Relaxed crystal structures

Gd2OsH6 (Fm-3m), relaxed in r2SCAN:
{"group": "Fm-3m", "cell": {"a": 7.243}, "sites": [["Gd", "8c", 0.25, 0.25, 0.25], ["Os", "4a", 0, 0, 0], ["H", "24e", 0.239, 0, 0]]}

Mn2FeH6 (Fm-3m), relaxed in r2SCAN:
{"group": "Fm-3m", "cell": {"a": 6.262}, "sites": [["Mn", "8c", 0.25, 0.25, 0.25], ["Fe", "4a", 0, 0, 0], ["H", "24e", 0.2468, 0, 0]]}
